Relaxed crystal structures

Ni7Rh8Al (P-42m), relaxed in r2SCAN:
{"group": "P-42m", "cell": {"a": 5.173, "c": 7.476}, "sites": [["Al", "1a", 0, 0, 0], ["Ni", "1d", 0.5, 0.5, 0], ["Ni", "2f", 0.5, 0, 0.5], ["Ni", "4n", 0.2515, 0.2515, 0.2532], ["Rh", "2e", 0.5, 0, 0], ["Rh", "1c", 0, 0, 0.5], ["Rh", "1b", 0.5, 0.5, 0.5], ["Rh", "4n", 0.2503, 0.2503, 0.748]]}
